Relaxed structures: R-3 ZnTiO3(0001) on P63/mmc Al5C3N(0001)

3 cells of ZnTiO3(0001) on 7 of Al5C3N(0001), with [10-10] along [5-4-10]; the film is strained by +0.1% and +0.1% in the plane and +0.0% along its normal. The learned potential PET-MAD placed the film on the substrate, for up to three pairs of terminations. DFT then relaxed up to 6 Å on each side of the interface, with the rest of the substrate held and the rest of the film rigid, and the same atoms of each slab alone.

The interface (70 Al, 42 C, 14 N, 72 O, 24 Ti and 24 Zn atoms), relaxed in r2SCAN+rVV10:
246
Lattice="-1.6611 8.6315 0 -6.6445 -5.7543 0 0 0 51.2" pbc="T T F"
N -4.981 -2.881 6.832
N -6.642 -0.003 6.832
N -3.32 -0.003 6.832
N -8.303 2.874 6.832
N -4.981 2.874 6.832
N -1.659 2.874 6.832
N -3.32 5.751 6.832
Al -6.643 -1.921 6.972
Al -3.321 -1.921 6.972
Al -4.982 0.956 6.972
Al -1.66 0.956 6.972
Al -6.643 3.833 6.972
Al -3.321 3.833 6.972
Al -1.66 6.71 6.972
Al -4.982 -2.881 8.863
Al -6.643 -0.004 8.863
Al -3.321 -0.004 8.863
Al -4.982 2.873 8.863
Al -1.66 2.873 8.863
Al -3.321 5.75 8.863
Al -1.66 8.628 8.863
C -6.642 -1.922 9.183
C -3.32 -1.922 9.183
C -4.981 0.955 9.183
C -1.659 0.955 9.183
C -6.642 3.833 9.183
C -3.32 3.833 9.183
C -1.659 6.71 9.183
Al -6.644 -1.918 11.094
Al -3.322 -1.918 11.094
Al -4.983 0.959 11.094
Al -1.661 0.959 11.094
Al -6.644 3.836 11.094
Al -3.322 3.836 11.094
Al -1.661 6.714 11.094
C -4.983 -2.877 12.085
C -6.644 0 12.085
C -3.322 0 12.085
C 0 0 12.085
C -4.983 2.877 12.085
C -1.661 2.877 12.085
C -3.322 5.754 12.085
Al -6.644 -3.836 13.076
Al -4.983 -0.959 13.076
Al -1.661 -0.959 13.076
Al -6.644 1.918 13.076
Al -3.322 1.918 13.076
Al -4.983 4.795 13.076
Al -1.661 4.795 13.076
C -6.644 -3.836 14.992
C -4.983 -0.959 14.992
C -1.661 -0.959 14.992
C -6.644 1.918 14.992
C -3.322 1.918 14.992
C -4.983 4.795 14.992
C -1.661 4.795 14.992
Al -4.983 -2.877 15.284
Al -6.644 0 15.284
Al -3.322 0 15.284
Al 0 0 15.284
Al -4.983 2.877 15.284
Al -1.661 2.877 15.284
Al -3.322 5.754 15.284
Al -6.644 -3.836 17.274
N -4.983 -2.877 17.274
Al -4.983 -0.959 17.274
Al -1.661 -0.959 17.274
N -6.644 0 17.274
N -3.322 0 17.274
N 0 0 17.274
Al -6.644 1.918 17.274
Al -3.322 1.918 17.274
N -4.983 2.877 17.274
N -1.661 2.877 17.274
Al -4.983 4.795 17.274
Al -1.661 4.795 17.274
N -3.322 5.754 17.274
Al -4.983 -2.877 19.264
Al -6.644 0 19.264
Al -3.322 0 19.264
Al 0 0 19.264
Al -4.983 2.877 19.264
Al -1.661 2.877 19.264
Al -3.322 5.754 19.264
C -6.644 -3.836 19.556
C -4.983 -0.959 19.556
C -1.661 -0.959 19.556
C -6.644 1.918 19.556
C -3.322 1.918 19.556
C -4.983 4.795 19.556
C -1.661 4.795 19.556
Al -6.645 -3.836 21.482
Al -5.009 -1.005 21.472
Al -1.699 -0.947 21.469
Al -3.269 1.919 21.472
Al -6.671 1.964 21.472
Al -4.974 4.756 21.469
Al -1.632 4.823 21.469
C -6.665 -0.009 22.45
C -3.304 -0.013 22.45
C -3.322 5.755 22.437
C -6.644 -5.718 22.494
C -5.014 -2.894 22.494
C -4.981 2.9 22.45
C -1.63 2.86 22.494
Al -4.983 0.959 23.288
Al -3.348 -2.01 23.453
Al -6.667 -1.948 23.544
Al -1.624 0.955 23.544
Al -6.659 3.871 23.545
Al -3.229 3.86 23.453
Al -1.727 6.782 23.453
C -4.983 0.959 25.159
C -3.354 -1.97 25.364
Al -3.426 -0.06 25.385
Al -6.645 0.12 25.385
Al -4.879 2.818 25.385
C -3.261 3.835 25.364
C -1.69 6.767 25.364
C -6.674 -1.859 25.515
C -1.697 0.903 25.515
C -6.578 3.833 25.515
Al -3.322 5.755 25.686
Al -5.005 -2.838 25.961
Al -1.684 2.84 25.961
Al -8.261 2.877 25.961
Zn -7.116 -1.085 27.526
Zn -2.147 0.136 27.526
Zn -5.688 3.828 27.526
O -5.109 -3.194 27.91
O -0.212 0.269 27.91
O -1.323 2.928 27.909
O -2.674 -1.612 28.311
O -5.407 -0.537 28.274
O -3.476 1.342 28.274
O -6.069 2.075 28.274
O -3.911 4.246 28.311
O -1.721 6 28.311
Ti -4.353 -1.83 29.062
Ti -7.716 1.808 29.063
Ti -2.882 2.902 29.062
Ti -6.644 -3.835 29.34
Ti -4.983 0.961 29.494
Ti -3.323 5.755 29.493
O -6.015 -2.342 30.232
O -1.608 1.719 30.233
O -7.328 3.504 30.233
O -4.023 -0.412 30.435
O -6.652 0.813 30.435
O -4.277 2.479 30.435
O -2.338 4.351 30.375
O -5.03 5.606 30.375
O -2.599 7.31 30.374
Zn -7.188 -0.984 31.17
Zn -2.197 0.024 31.169
Zn -5.566 3.842 31.17
Zn -4.413 -1.913 31.97
Zn -7.757 1.904 31.97
Zn -2.78 2.891 31.97
O -4.967 -3.68 32.763
O -2.633 -1.5 32.765
O -5.689 -0.571 32.766
O -0.705 0.388 32.766
O -3.306 1.116 32.763
O -5.956 2.336 32.765
O -0.972 3.295 32.765
O -4.028 4.225 32.766
O -1.645 5.911 32.763
Ti -6.644 -3.835 33.586
Ti -4.983 0.961 33.586
Ti -3.322 5.756 33.586
Ti -7.198 -0.958 34.141
Ti -2.215 0.001 34.141
Ti -5.537 3.838 34.141
O -6.226 -2.333 34.962
O -3.893 -0.151 34.963
O -6.493 0.573 34.961
O -1.51 1.532 34.961
O -4.565 2.462 34.962
O -7.215 3.685 34.963
O -2.232 4.644 34.963
O -4.832 5.368 34.961
O -2.904 7.257 34.962
Zn -4.43 -1.916 35.789
Zn -7.752 1.92 35.789
Zn -2.769 2.879 35.789
Zn -6.644 -3.834 36.547
Zn -4.983 0.961 36.547
Zn -3.322 5.756 36.547
O -4.848 -3.418 37.374
O -2.92 -1.53 37.376
O -5.521 -0.802 37.373
O -0.538 0.157 37.373
O -3.187 1.377 37.374
O -6.242 2.307 37.376
O -1.259 3.266 37.376
O -3.86 3.993 37.373
O -1.526 6.173 37.374
Ti -7.198 -0.957 38.196
Ti -2.215 0.002 38.196
Ti -5.537 3.838 38.196
Ti -4.43 -1.917 38.75
Ti -7.752 1.92 38.75
Ti -2.769 2.879 38.75
O -6.108 -2.069 39.573
O -3.725 -0.386 39.571
O -6.78 0.544 39.571
O -1.796 1.503 39.571
O -4.447 2.726 39.573
O -7.047 3.45 39.571
O -2.063 4.409 39.571
O -5.119 5.339 39.571
O -2.786 7.521 39.573
Zn -6.644 -3.834 40.408
Zn -4.983 0.961 40.408
Zn -3.322 5.756 40.408
Zn -7.195 -0.958 41.132
Zn -2.212 0.001 41.132
Zn -5.534 3.837 41.132
O -5.108 -3.453 41.99
O -2.756 -1.74 41.988
O -5.415 -0.558 41.988
O -0.432 0.401 41.988
O -3.447 1.342 41.99
O -6.078 2.096 41.988
O -1.095 3.055 41.988
O -3.754 4.237 41.988
O -1.786 6.137 41.99
Ti -4.427 -1.916 42.856
Ti -7.749 1.92 42.856
Ti -2.766 2.88 42.856
Ti -6.641 -3.834 43.344
Ti -4.98 0.961 43.344
Ti -3.319 5.756 43.344
O -5.947 -2.327 44.166
O -4.022 -0.395 44.165
O -6.633 0.812 44.168
O -1.65 1.771 44.168
O -4.286 2.468 44.166
O -7.344 3.441 44.165
O -2.361 4.4 44.165
O -4.972 5.607 44.168
O -2.625 7.264 44.166
Zn -7.195 -0.955 44.397
Zn -2.212 0.005 44.397
Zn -5.534 3.841 44.397

The strained slab of R-3 ZnTiO3(0001) alone (72 O, 24 Ti and 24 Zn atoms), relaxed in r2SCAN+rVV10:
120
Lattice="-1.6611 8.6315 0 -6.6445 -5.7543 0 0 0 30.24" pbc="T T F"
Zn -7.199 -0.956 6.89
Zn -2.215 0.003 6.891
Zn -5.538 3.839 6.89
O -5.124 -3.422 7.12
O -2.778 -1.762 7.12
O -5.389 -0.56 7.12
O -0.405 0.399 7.12
O -3.463 1.373 7.12
O -6.1 2.074 7.12
O -1.117 3.033 7.12
O -3.728 4.235 7.12
O -1.802 6.168 7.12
Ti -4.431 -1.915 7.943
Ti -7.753 1.921 7.943
Ti -2.769 2.881 7.943
Ti -6.645 -3.833 8.421
Ti -4.984 0.962 8.421
Ti -3.323 5.757 8.421
O -5.962 -2.296 9.293
O -3.995 -0.398 9.294
O -6.657 0.785 9.294
O -1.673 1.745 9.294
O -4.301 2.499 9.293
O -7.317 3.438 9.294
O -2.333 4.397 9.294
O -4.995 5.581 9.294
O -2.64 7.294 9.293
Zn -7.199 -0.956 10.162
Zn -2.215 0.003 10.162
Zn -5.538 3.839 10.162
Zn -4.43 -1.915 10.879
Zn -7.752 1.921 10.879
Zn -2.769 2.88 10.879
O -4.967 -3.679 11.715
O -2.634 -1.499 11.717
O -5.689 -0.57 11.718
O -0.705 0.389 11.718
O -3.306 1.116 11.715
O -5.956 2.337 11.717
O -0.973 3.296 11.717
O -4.028 4.226 11.718
O -1.645 5.912 11.715
Ti -6.645 -3.834 12.538
Ti -4.983 0.962 12.538
Ti -3.322 5.757 12.538
Ti -7.198 -0.957 13.092
Ti -2.215 0.002 13.092
Ti -5.537 3.838 13.092
O -6.226 -2.333 13.914
O -3.893 -0.15 13.915
O -6.493 0.574 13.913
O -1.51 1.533 13.913
O -4.565 2.463 13.914
O -7.215 3.686 13.915
O -2.232 4.645 13.915
O -4.832 5.369 13.913
O -2.904 7.258 13.914
Zn -4.43 -1.915 14.74
Zn -7.752 1.921 14.74
Zn -2.769 2.88 14.74
Zn -6.644 -3.833 15.499
Zn -4.983 0.962 15.499
Zn -3.322 5.757 15.499
O -4.848 -3.417 16.326
O -2.92 -1.529 16.327
O -5.521 -0.802 16.324
O -0.538 0.157 16.324
O -3.187 1.378 16.326
O -6.243 2.307 16.327
O -1.259 3.266 16.327
O -3.86 3.994 16.324
O -1.526 6.173 16.326
Ti -7.198 -0.957 17.147
Ti -2.215 0.003 17.147
Ti -5.537 3.839 17.147
Ti -4.43 -1.916 17.702
Ti -7.752 1.92 17.702
Ti -2.769 2.88 17.702
O -6.108 -2.068 18.524
O -3.725 -0.386 18.522
O -6.78 0.545 18.523
O -1.797 1.504 18.523
O -4.447 2.727 18.524
O -7.047 3.451 18.522
O -2.064 4.41 18.522
O -5.119 5.34 18.523
O -2.786 7.522 18.524
Zn -6.644 -3.834 19.36
Zn -4.983 0.962 19.36
Zn -3.322 5.757 19.36
Zn -7.196 -0.957 20.084
Zn -2.212 0.002 20.084
Zn -5.535 3.838 20.084
O -5.108 -3.453 20.942
O -2.756 -1.74 20.94
O -5.415 -0.558 20.94
O -0.432 0.401 20.94
O -3.447 1.343 20.942
O -6.078 2.097 20.94
O -1.095 3.056 20.94
O -3.754 4.238 20.94
O -1.786 6.138 20.942
Ti -4.427 -1.915 21.808
Ti -7.749 1.921 21.808
Ti -2.766 2.88 21.808
Ti -6.641 -3.833 22.296
Ti -4.98 0.962 22.296
Ti -3.319 5.757 22.296
O -5.947 -2.326 23.118
O -4.022 -0.394 23.117
O -6.633 0.813 23.12
O -1.65 1.772 23.12
O -4.286 2.469 23.118
O -7.345 3.442 23.117
O -2.361 4.401 23.117
O -4.972 5.608 23.12
O -2.625 7.264 23.118
Zn -7.196 -0.954 23.349
Zn -2.212 0.005 23.349
Zn -5.535 3.842 23.349

The interface (70 Al, 42 C, 14 N, 72 O, 24 Ti and 24 Zn atoms), relaxed in r2SCAN+rVV10:
246
Lattice="-1.6611 8.6315 0 -6.6445 -5.7543 0 0 0 51.2" pbc="T T F"
Al -4.984 -2.878 6.763
Al -6.645 -0.001 6.763
Al -3.323 -0.001 6.763
Al -0.001 -0.001 6.763
Al -4.984 2.876 6.763
Al -1.662 2.876 6.763
Al -3.323 5.753 6.763
C -6.645 -3.837 7.006
C -4.984 -0.96 7.006
C -1.662 -0.96 7.006
C -6.645 1.917 7.006
C -3.323 1.917 7.006
C -4.984 4.794 7.006
C -1.662 4.794 7.006
Al -6.641 -3.839 8.948
Al -4.98 -0.961 8.948
Al -1.658 -0.961 8.948
Al -6.641 1.916 8.948
Al -3.319 1.916 8.948
Al -4.98 4.793 8.948
Al -1.658 4.793 8.948
C -4.983 -2.879 9.954
C -6.644 -0.002 9.954
C -3.321 -0.002 9.954
C -4.983 2.875 9.954
C -1.66 2.875 9.954
C -3.321 5.753 9.954
C -1.66 8.63 9.954
Al -6.644 -1.919 10.939
Al -3.322 -1.919 10.939
Al -4.983 0.958 10.939
Al -1.661 0.958 10.939
Al -6.644 3.835 10.939
Al -3.322 3.835 10.939
Al -1.661 6.712 10.939
C -6.644 -1.918 12.853
C -3.322 -1.918 12.853
C -4.983 0.959 12.853
C -1.661 0.959 12.853
C -6.644 3.836 12.853
C -3.322 3.836 12.853
C -1.661 6.713 12.853
Al -4.983 -2.877 13.145
Al -6.644 0 13.145
Al -3.322 0 13.145
Al 0 0 13.145
Al -4.983 2.877 13.145
Al -1.661 2.877 13.145
Al -3.322 5.754 13.145
N -4.983 -2.877 15.135
Al -6.644 -1.918 15.135
Al -3.322 -1.918 15.135
N -6.644 0 15.135
N -3.322 0 15.135
N 0 0 15.135
Al -4.983 0.959 15.135
Al -1.661 0.959 15.135
N -4.983 2.877 15.135
N -1.661 2.877 15.135
Al -6.644 3.836 15.135
Al -3.322 3.836 15.135
N -3.322 5.754 15.135
Al -1.661 6.713 15.135
Al -4.983 -2.877 17.125
Al -6.644 0 17.125
Al -3.322 0 17.125
Al 0 0 17.125
Al -4.983 2.877 17.125
Al -1.661 2.877 17.125
Al -3.322 5.754 17.125
C -6.644 -1.918 17.417
C -3.322 -1.918 17.417
C -4.983 0.959 17.417
C -1.661 0.959 17.417
C -6.644 3.836 17.417
C -3.322 3.836 17.417
C -1.661 6.713 17.417
Al -6.644 -1.918 19.333
Al -3.322 -1.918 19.333
Al -4.983 0.959 19.333
Al -1.661 0.959 19.333
Al -6.644 3.836 19.333
Al -3.322 3.836 19.333
Al -1.661 6.713 19.333
C -4.983 -2.877 20.324
C -6.644 0 20.324
C -3.322 0 20.324
C 0 0 20.324
C -4.983 2.877 20.324
C -1.661 2.877 20.324
C -3.322 5.754 20.324
Al -6.631 -3.855 21.317
Al -5.012 -0.979 21.319
Al -1.629 -0.974 21.319
Al -6.635 1.94 21.317
Al -3.325 1.954 21.319
Al -5.007 4.793 21.317
Al -1.661 4.796 21.343
C -6.624 -3.87 23.218
C -5.016 -0.97 23.242
C -1.635 -0.982 23.242
C -6.625 1.953 23.218
C -3.315 1.953 23.242
C -5.023 4.795 23.217
C -1.661 4.796 23.276
Al -3.322 0 23.435
Al -5.004 -2.927 23.608
Al -6.673 0.082 23.573
Al -8.252 2.885 23.608
Al -5.016 2.921 23.608
Al -1.575 2.862 23.573
Al -3.378 5.688 23.573
Al -1.744 -0.99 25.277
Al -4.969 -0.871 25.277
Al -3.254 1.862 25.277
Al -1.661 4.796 25.434
N -3.322 0 25.465
N -6.637 0.021 25.593
N -1.648 2.861 25.593
N -3.343 5.751 25.593
N -5.007 -2.794 25.726
N -4.899 2.857 25.726
N -1.721 8.57 25.726
Al -6.681 -3.861 25.96
Al -6.604 1.9 25.96
Al -4.987 4.84 25.961
Zn -5.46 -2.005 27.634
Zn -3.989 2.856 27.635
Zn -2.176 7.782 27.634
O -6.324 -3.781 27.909
O -6.851 2.168 27.909
O -5.095 4.492 27.909
O -3.734 -1.491 28.331
O -1.823 0.389 28.331
O -4.407 1.105 28.331
O -6.706 -0.713 28.394
O -2.247 3.29 28.395
O -2.671 6.058 28.394
Ti -6.057 0.858 29.109
Ti -1.212 1.94 29.109
Ti -4.356 5.836 29.109
Ti -6.643 3.838 29.349
Ti -3.322 0.001 29.557
Ti -1.66 4.795 29.56
O -6.579 -5.007 30.249
O -4.368 -3.305 30.25
O -5.661 2.561 30.249
O -7.577 0.607 30.435
O -0.669 3.383 30.436
O -3.379 4.644 30.436
O -2.364 -1.375 30.494
O -4.991 -0.14 30.494
O -2.609 1.518 30.494
Zn -5.52 -1.944 31.221
Zn -3.906 2.879 31.221
Zn -2.198 7.701 31.221
Zn -6.097 0.939 32.023
Zn -1.12 1.937 32.023
Zn -4.405 5.759 32.023
O -5.954 -3.418 32.818
O -4.026 -1.53 32.819
O -6.627 -0.803 32.816
O -1.643 0.156 32.816
O -4.293 1.377 32.818
O -7.348 2.306 32.819
O -2.365 3.265 32.819
O -4.966 3.992 32.816
O -2.632 6.172 32.818
Ti -3.321 0.001 33.639
Ti -6.643 3.837 33.639
Ti -1.659 4.796 33.639
Ti -5.536 -1.917 34.194
Ti -3.875 2.878 34.194
Ti -2.213 7.673 34.194
O -6.492 -5.182 35.014
O -4.563 -3.293 35.015
O -7.214 -2.07 35.016
O -2.23 -1.111 35.016
O -4.83 -0.387 35.014
O -2.902 1.502 35.015
O -5.553 2.725 35.016
O -3.169 4.408 35.014
O -1.241 6.298 35.015
Zn -6.089 0.96 35.842
Zn -1.106 1.92 35.842
Zn -4.428 5.756 35.842
Zn -3.32 0.001 36.6
Zn -6.643 3.838 36.6
Zn -1.659 4.797 36.6
O -6.241 -3.448 37.428
O -3.858 -1.762 37.426
O -6.508 -0.541 37.427
O -1.525 0.418 37.427
O -4.58 1.347 37.428
O -7.181 2.074 37.426
O -2.197 3.033 37.426
O -4.847 4.254 37.427
O -2.919 6.142 37.428
Ti -5.535 -1.917 38.248
Ti -3.874 2.878 38.248
Ti -2.213 7.674 38.248
Ti -6.089 0.96 38.803
Ti -1.106 1.919 38.803
Ti -4.428 5.755 38.803
O -4.445 -3.029 39.625
O -7.045 -2.305 39.624
O -2.062 -1.346 39.624
O -5.117 -0.416 39.624
O -0.134 0.543 39.624
O -7.767 0.807 39.625
O -2.784 1.766 39.625
O -5.384 2.49 39.624
O -3.456 4.38 39.624
Zn -3.32 0.001 40.461
Zn -6.642 3.837 40.461
Zn -1.659 4.797 40.461
Zn -5.533 -1.917 41.185
Zn -3.872 2.878 41.185
Zn -2.211 7.673 41.185
O -6.076 -3.659 42.041
O -3.752 -1.518 42.041
O -6.768 -0.577 42.043
O -1.784 0.382 42.043
O -4.415 1.136 42.041
O -7.075 2.318 42.041
O -2.091 3.277 42.041
O -5.106 4.218 42.043
O -2.754 5.931 42.041
Ti -6.086 0.961 42.909
Ti -1.103 1.92 42.909
Ti -4.425 5.756 42.909
Ti -3.317 0.002 43.397
Ti -6.639 3.838 43.397
Ti -1.656 4.797 43.397
O -6.632 -4.943 44.221
O -4.285 -3.287 44.219
O -2.36 -1.355 44.218
O -4.97 -0.148 44.221
O -7.607 0.55 44.219
O -2.623 1.509 44.219
O -5.682 2.481 44.218
O -0.699 3.44 44.218
O -3.309 4.648 44.221
Zn -5.533 -1.914 44.45
Zn -3.872 2.881 44.45
Zn -2.211 7.676 44.45
